Relaxed surfaces of Zr3Sc2GeS10 (C2/m)

Miller indices refer to the conventional cell with roughly a = 6.4 Å, b = 18.5 Å, c = 6.6 Å, beta = 108.9°. A slab's termination, or an adsorbate's site, needn't be the most stable one. Unless it was free, the lattice is the bulk crystal's, which may come from another functional.

A (001) slab (4 Ge, 40 S, 8 Sc and 12 Zr atoms), relaxed in r2SCAN:
64
Lattice="9.7777 0 0 4.1902 12.0964 0 0 0 27.5452" pbc="T T F"
Ge 12.56 8.056 7.845
S 1.41 4.015 9.139
S 4.135 6.469 9.094
S 10.524 7.634 9.113
S 13.229 9.98 9.084
S 2.086 0.313 9.181
S 8.355 1.532 9.164
S 4.93 2.809 9.192
S 7.645 5.256 9.21
S 7.004 8.831 9.213
S 9.756 11.259 9.196
Sc 9.079 3.584 10.524
Zr 0.033 0.095 10.592
Zr 6.245 1.175 10.599
Sc 2.801 2.357 10.558
Zr 2.053 5.889 10.56
Sc 4.888 8.447 10.6
Sc 11.14 9.649 10.633
Zr 7.734 10.868 10.628
Zr 5.682 4.711 10.674
Zr 8.245 7.254 10.694
S 4.198 0.764 12.042
S 0.691 1.989 12.013
S 3.462 4.423 12.049
S 6.99 3.18 12.05
S 9.813 5.594 12.05
S 6.249 6.811 12.058
S 2.806 8.065 12.074
S 9.067 9.219 12.055
S 5.503 10.45 12.072
S 11.92 11.628 12.063
Ge 3.471 9.921 13.58
Ge 11.178 4.143 13.965
S 6.261 1.204 15.503
S 2.729 2.436 15.482
S 9.146 3.614 15.473
S 5.583 4.845 15.49
S 11.844 5.999 15.471
S 8.401 7.253 15.487
S 4.836 8.47 15.495
S 11.188 9.641 15.496
S 7.659 10.884 15.495
S 13.958 12.075 15.532
Zr 4.214 0.793 16.946
Zr 6.916 3.195 16.917
Sc 3.51 4.414 16.912
Sc 9.761 5.617 16.945
Zr 6.404 6.81 16.852
Zr 8.968 9.353 16.871
Zr 0.648 1.873 16.953
Zr 12.597 8.175 16.985
Sc 5.571 10.48 17.021
Sc 11.848 11.707 16.988
S 4.894 2.805 18.349
S 7.645 5.233 18.332
S 7.004 8.808 18.336
S 2.104 0.435 18.381
S 8.373 1.654 18.365
S 4.125 6.43 18.432
S 13.24 10.049 18.406
S 9.719 11.255 18.353
S 1.42 4.084 18.461
S 10.514 7.595 18.451
Ge 2.089 6.008 19.7

A (150) slab (8 Ge, 80 S, 16 Sc and 24 Zr atoms), relaxed in r2SCAN:
128
Lattice="13.2182 0 0 -1.568 17.7768 0 0 0 27.6292" pbc="T T F"
S 11.959 11.865 7.748
S 10.158 4.683 7.808
S 3.351 4.794 7.778
Ge 7.888 13.055 7.758
S -0.027 15.43 7.838
S 2.98 1.079 8.14
S 5.836 11.865 8.054
S 6.906 15.164 8.106
S 9.639 0.985 8.152
S 5.083 8.207 8.336
S 11.655 8.162 8.364
Sc 11.626 13.995 9.027
Zr 2.208 3.123 9.109
Zr 8.953 3.09 9.146
Sc 9.697 6.687 9.123
Zr 10.675 10.414 9.109
Zr -0.369 17.434 9.137
Sc 3.053 6.764 9.164
Zr 4.149 10.368 9.31
Sc 5.031 13.936 9.272
Zr 6.366 17.431 9.31
S 0.055 1.946 9.746
S 8.54 8.963 9.712
S 6.782 1.856 9.789
S 2.051 9.067 9.814
S 9.355 12.611 9.839
S 7.586 5.417 9.922
S 2.993 12.542 9.938
S 4.121 16.236 9.873
S 10.584 16.249 9.858
S 0.876 5.568 9.977
Ge 6.31 7.846 10.347
Ge -0.46 7.736 10.453
S 11.628 10.183 11.327
S -0.706 13.647 11.343
S 4.019 6.484 11.438
S 10.681 6.529 11.408
S 0.449 17.145 11.435
S 3.067 3.016 11.451
S 9.76 2.981 11.504
S 5.148 10.037 11.456
S 5.996 13.667 11.523
S 7.126 17.144 11.569
Sc 0.961 1.639 12.142
Zr 11.54 15.853 12.081
Sc 7.597 1.638 12.23
Zr 8.542 5.203 12.225
Zr 1.927 5.274 12.239
Sc 9.568 8.767 12.182
Zr 10.433 12.422 12.244
Zr 4.925 15.868 12.23
Sc 2.981 8.707 12.274
Zr 3.909 12.399 12.327
S 5.552 0.344 13.084
S 12.164 0.373 13.074
S -0.059 3.815 13.116
S 6.588 3.831 13.054
S 0.997 7.394 13.138
S 7.621 7.377 13.055
S 8.564 10.931 13.073
S 2.952 14.534 13.139
S 9.539 14.582 13.07
S 2.053 10.911 13.167
Ge 4.176 2.592 13.849
Ge 11.058 2.598 13.78
S 2.076 1.375 14.513
S 9.683 4.846 14.545
S 10.715 8.432 14.49
S 11.613 12.055 14.462
S -0.548 15.572 14.491
S 8.646 1.359 14.575
S 3.071 4.817 14.555
S 4.128 8.385 14.559
S 5.102 12.036 14.557
S 6.046 15.59 14.574
Zr 9.758 10.568 15.302
Sc 7.637 3.552 15.399
Zr 8.742 7.099 15.399
Zr 3.233 10.544 15.385
Sc 4.099 14.2 15.447
Sc 10.686 14.26 15.355
Zr -1.479 17.693 15.39
Zr 5.125 17.764 15.404
Sc 1.055 3.551 15.487
Zr 2.126 7.113 15.548
S 5.475 2.209 16.125
S 6.54 5.823 16.06
S 7.671 9.3 16.106
S 12.168 2.174 16.179
S -0.001 5.822 16.195
S 8.519 12.93 16.173
S 2.985 16.437 16.221
S 9.648 16.483 16.191
S 1.154 9.32 16.286
S 2.039 12.784 16.302
Ge 0.909 15.23 17.176
Ge 7.357 15.12 17.282
S 10.673 10.425 17.692
S -0.427 17.398 17.652
S 6.08 17.55 17.707
S 8.452 3.334 17.841
S 3.082 6.718 17.771
S 9.545 6.73 17.756
S 4.312 10.355 17.79
S 11.616 13.9 17.815
S 1.961 3.244 17.884
S 5.126 14.004 17.917
Zr 7.301 5.535 18.319
Zr 9.517 12.599 18.319
Sc 8.636 9.03 18.357
Zr 6.281 2.1 18.484
Zr 13.027 2.067 18.521
Zr 0.817 5.533 18.492
Zr 2.992 12.553 18.52
Sc 10.614 16.203 18.465
Sc 3.969 16.279 18.506
Sc 2.041 8.972 18.602
S 2.012 14.804 19.265
S 8.584 14.759 19.293
S 12.255 4.111 19.489
S 5.595 4.205 19.477
S 6.76 7.803 19.523
S 7.83 11.101 19.575
S 5.077 0.507 19.821
S 0.475 7.537 19.791
S 11.883 0.396 19.851
Ge 5.779 9.912 19.871
S 1.707 11.101 19.881

A (131) slab (4 Ge, 40 S, 8 Sc and 12 Zr atoms), relaxed in r2SCAN:
64
Lattice="10.5501 0 0 -2.8302 10.8603 0 0 0 28.4143" pbc="T T F"
S 0.25 9.129 7.54
S 7.725 7.092 8.174
S -0.388 4.528 8.282
Zr -0.413 7.054 8.425
S 5.154 4.454 8.829
S 7.733 2.116 8.917
Sc 7.668 4.617 8.887
S 2.778 1.894 9.303
Ge -0.433 2.284 9.256
Zr 5.255 2.022 9.62
Sc -0.136 10.231 9.804
S 7.75 10.233 9.993
S 2.435 10.398 10.063
S -0.333 7.731 10.705
S 5.083 7.692 10.712
Zr 7.606 7.787 10.678
Zr 5.1 5.287 11.261
S 7.643 5.257 11.265
S 2.547 5.113 11.381
S -0.07 2.531 11.824
Sc 2.496 2.564 11.812
S 5.161 2.585 11.949
S 2.543 0.065 12.363
Ge 2.308 10.824 12.39
Zr 10.501 0.018 12.454
S 5.114 10.809 12.668
S 7.689 8.411 13.094
Sc 5.1 8.3 13.273
S 2.535 8.24 13.452
Zr 2.586 5.628 13.812
S 5.104 5.76 13.757
S 0.049 5.689 14.095
S 2.524 3.171 14.319
Zr -0.013 3.232 14.602
S 8.02 3.1 14.657
S 0.038 0.62 14.963
Sc 8.024 0.56 15.141
S 5.434 0.449 15.32
S 5.179 8.911 15.746
Zr 2.623 8.842 15.961
Ge 7.985 8.896 16.024
S 0.03 8.795 16.051
S 7.962 6.275 16.465
Sc 0.077 6.296 16.603
S 2.643 6.329 16.59
S 0.026 3.747 17.033
S 5.48 3.603 17.149
Zr 8.023 3.573 17.153
S 2.907 1.129 17.709
Zr 5.517 1.073 17.736
S 8.041 1.168 17.703
S 7.858 9.322 18.352
S 2.543 9.487 18.422
Sc -0.121 9.489 18.61
Zr 7.868 6.838 18.795
S -0.204 6.966 19.112
Ge 3.006 6.576 19.159
Sc 5.455 4.243 19.528
S 5.39 6.744 19.497
S 7.969 4.406 19.586
Zr 2.986 1.806 19.989
S 2.961 4.332 20.133
S 5.398 1.768 20.24
S -0.507 10.591 20.874

A (20-1) slab (8 Ge, 80 S, 16 Sc and 24 Zr atoms), relaxed in r2SCAN:
128
Lattice="11.223 0 0 3.2458 20.9807 0 0 0 27.6029" pbc="T T F"
Ge 5.062 7.334 7.693
S 8.476 2.658 7.931
S 10.691 8.838 7.925
S 4.463 12.996 7.855
S 12.701 15.131 7.891
S 9.649 17.239 7.88
S 6.582 19.313 7.867
S 5.572 5.026 8.107
S 2.719 7.024 8.145
S 0.548 0.809 8.281
S 7.801 11.291 8.333
Sc 9.351 0.657 9.123
Sc 8.546 8.974 9.12
Sc 5.339 11.104 9.11
Zr 2.414 13.188 9.083
Zr 10.63 15.398 9.132
Zr 7.493 17.456 9.055
Sc 4.461 19.419 9.105
Zr 6.481 2.779 9.216
Zr 11.515 7.029 9.249
Zr 3.389 4.929 9.347
S 5.977 8.58 9.587
S 3.895 2.479 9.783
S 0.925 4.521 9.79
S 11.032 12.884 9.835
S 8.135 14.895 9.828
S 13.201 19.232 9.799
S 6.864 0.38 9.889
S 9.127 6.539 9.9
S 2.873 10.743 9.877
S 5.053 17.001 9.864
Ge 1.209 1.709 10.311
Ge 8.508 12.354 10.301
S 8.046 18.212 11.342
S 9.987 1.454 11.404
S 8.97 9.775 11.428
S 5.937 11.83 11.408
S 2.939 13.959 11.368
S 11.154 16.15 11.429
S 5.022 20.315 11.375
S 6.964 3.54 11.467
S 12.03 7.754 11.5
S 3.901 5.665 11.569
Zr 5.666 17.816 12.127
Zr 13.783 20.014 12.116
Zr 7.44 1.143 12.21
Zr 9.612 7.333 12.248
Zr 3.406 11.586 12.164
Sc 11.711 13.673 12.195
Sc 8.646 15.815 12.178
Sc 4.428 3.182 12.283
Sc 1.383 5.265 12.302
Zr 6.589 9.536 12.324
S 3.16 17.661 13.013
S 11.389 19.747 13.019
S 5.113 0.881 13.083
S 2.076 3.003 13.13
S 10.237 5.085 13.146
S 7.134 7.157 13.063
S 4.162 9.186 13.066
S 12.332 11.398 13.119
S 9.309 13.506 13.076
S 6.269 15.584 13.057
Ge 11.925 17.148 13.666
Ge 4.567 6.765 13.936
S 8.132 2.052 14.52
S 10.222 8.33 14.545
S 7.182 10.408 14.527
S 4.159 12.516 14.484
S 12.329 14.727 14.537
S 9.357 16.757 14.54
S 6.254 18.828 14.456
S 14.416 20.911 14.473
S 5.103 4.167 14.584
S 2.109 6.252 14.59
Zr 9.902 14.377 15.279
Sc 3.886 18.649 15.3
Sc 12.063 20.732 15.319
Zr 5.806 1.79 15.392
Sc 7.845 8.098 15.425
Sc 4.781 10.241 15.408
Zr 13.086 12.327 15.439
Zr 6.879 16.58 15.355
Zr 2.709 3.899 15.487
Zr 10.826 6.098 15.476
S 12.59 18.249 16.034
S 4.462 16.16 16.103
S 9.528 20.374 16.136
S 3.258 1.479 16.199
S 11.47 3.599 16.227
S 5.338 7.763 16.174
S 2.329 9.955 16.235
S 10.555 12.084 16.195
S 7.522 14.139 16.175
S 8.445 5.701 16.261
Ge 0.814 1.224 17.292
Ge 7.984 11.559 17.302
S 6.382 2.553 17.714
S 11.438 6.913 17.739
S 2.396 13.171 17.726
S 7.364 17.374 17.702
S 9.351 0.454 17.819
S 3.291 4.682 17.804
S 8.357 9.019 17.775
S 5.459 11.03 17.768
S 4.343 19.393 17.813
S 10.515 15.334 18.016
Zr 13.103 18.985 18.256
Zr 6.765 0.154 18.387
Zr 4.977 16.885 18.354
Sc 3.895 2.276 18.48
Sc 0.808 4.495 18.498
Zr 8.998 6.458 18.548
Zr 5.862 8.515 18.47
Zr 2.855 10.726 18.52
Sc 11.152 12.81 18.493
Sc 7.946 14.94 18.483
S 1.475 2.124 19.322
S 8.69 12.623 19.27
S 13.773 16.89 19.458
S 10.92 18.887 19.495
S 4.769 0.275 19.672
S 9.909 4.601 19.736
S 6.842 6.675 19.723
S 3.79 8.783 19.711
S 12.029 10.918 19.748
S 5.801 15.076 19.678
Ge 11.429 16.58 19.909

A (151) slab (4 Ge, 40 S, 8 Sc and 12 Zr atoms), relaxed in r2SCAN with the first 32 atoms held:
64
Lattice="10.5501 0 0 2.3164 13.2619 0 0 0 23.138" pbc="T T F"
Zr 5.147 0.095 10.181
S 7.694 0.229 10.153
Sc 7.72 2.804 10.239
S 10.306 2.901 10.21
S 2.331 5.536 10.169
Ge 5.018 5.46 10.243
Zr 10.293 5.46 10.243
Sc 2.316 8.117 10.248
S 4.903 8.149 10.151
S 7.437 10.858 10.172
S 2.599 0.063 10.314
S 5.134 2.772 10.335
S 7.706 5.384 10.317
S 10.28 8.02 10.276
S 2.342 10.691 10.334
Zr 4.89 10.825 10.306
S 7.734 2.806 12.821
S 10.306 5.418 12.802
S 2.29 8.128 12.824
Zr 2.316 10.627 12.832
S 4.864 10.761 12.804
Sc 2.573 0.074 12.89
S 5.16 0.171 12.861
Zr 5.147 2.73 12.895
Ge 10.422 2.73 12.895
S 5.134 5.289 12.928
Sc 7.72 5.387 12.899
S 10.537 0.042 12.987
S 2.559 2.654 12.969
S 7.746 7.961 12.985
Zr 10.293 8.095 12.957
S 10.319 10.594 12.966
S 2.089 3.15 6.877
S 7.405 8.443 7.063
S 9.824 10.923 7.106
S 10.216 0.34 7.232
S 7.809 2.721 7.625
S 2.425 8.037 7.574
Ge 9.745 8.592 7.557
S 5.217 0.179 7.685
Zr 10.419 2.754 7.726
Sc 2.337 5.448 7.69
S 10.277 5.412 7.738
S 4.923 5.613 7.731
S 4.851 10.689 7.71
Sc 7.355 10.902 7.674
Zr 7.847 0.217 7.752
Zr 4.908 8.12 7.754
Zr 10.532 0.071 15.384
S 10.517 2.577 15.407
Sc 2.553 2.743 15.448
S 5.162 2.779 15.4
Zr 5.021 5.437 15.412
Zr 7.593 7.973 15.386
S 2.355 10.763 15.428
S 7.631 5.469 15.513
S 10.222 8.011 15.453
Sc 10.401 10.55 15.464
S 2.465 0.153 15.564
Ge 8.012 12.86 15.581
S 5.224 7.85 15.906
S 7.932 10.529 16.031
S 10.351 13.009 16.075
S 2.801 5.041 16.261
